Relaxed crystal structures

HfIrH (Cmcm), no spin, relaxed in r2SCAN:
{"group": "Cmcm", "cell": {"a": 3.341, "b": 10.455, "c": 4.407}, "sites": [["Hf", "4c", 0, 0.14, 0.25], ["Ir", "4c", 0, 0.4081, 0.25], ["H", "4c", 0, 0.8421, 0.25]]}

Hf2MnIr (Cmcm), relaxed in r2SCAN:
{"group": "Cmcm", "cell": {"a": 6.422, "b": 9.083, "c": 4.514}, "sites": [["Hf", "8g", 0.2579, 0.376, 0.25], ["Mn", "4c", 0, 0.1258, 0.25], ["Ir", "4c", 0, 0.6256, 0.25]]}

Hf2MnIrH2 (P21/m), no spin, relaxed in r2SCAN:
{"group": "P2_1/m", "cell": {"a": 5.49, "b": 4.393, "c": 6.457, "beta": 110.11}, "sites": [["Hf", "2e", 0.2366, 0.25, 0.1793], ["Hf", "2e", 0.2529, 0.25, 0.6755], ["Mn", "2e", 0.6751, 0.25, 0.5525], ["Ir", "2e", 0.6811, 0.25, 0.0445], ["H", "4f", 0.0962, 0.0013, 0.3863]]}

Hf2MnIr (P4/mmm), relaxed in r2SCAN:
{"group": "P4/mmm", "cell": {"a": 3.197, "c": 6.409}, "sites": [["Hf", "2g", 0, 0, 0.2373], ["Mn", "1c", 0.5, 0.5, 0], ["Ir", "1d", 0.5, 0.5, 0.5]]}

Hf3Mn2Ir (P-3m1), relaxed in r2SCAN:
{"group": "P-3m1", "cell": {"a": 4.606, "c": 5.767}, "sites": [["Ir", "1a", 0, 0, 0], ["Mn", "2d", "1/3", "2/3", 0.3701], ["Hf", "1b", 0, 0, 0.5], ["Hf", "2d", "1/3", "2/3", 0.8398]]}

Hf5Mn3Ir2 (R-3m), relaxed in r2SCAN:
{"group": "R-3m", "cell": {"a": 4.512, "c": 27.66}, "sites": [["Mn", "3a", 0, 0, 0], ["Mn", "6c", 0, 0, 0.2003], ["Ir", "6c", 0, 0, 0.3999], ["Hf", "6c", 0, 0, 0.1026], ["Hf", "6c", 0, 0, 0.2996], ["Hf", "3b", 0, 0, 0.5]]}

Hf2MnIr (R-3m), relaxed in r2SCAN:
{"group": "R-3m", "cell": {"a": 4.595, "c": 23.015}, "sites": [["Hf", "3a", 0, 0, 0], ["Hf", "3b", 0, 0, 0.5], ["Hf", "6c", 0, 0, 0.2487], ["Mn", "6c", 0, 0, 0.3666], ["Ir", "6c", 0, 0, 0.1255]]}
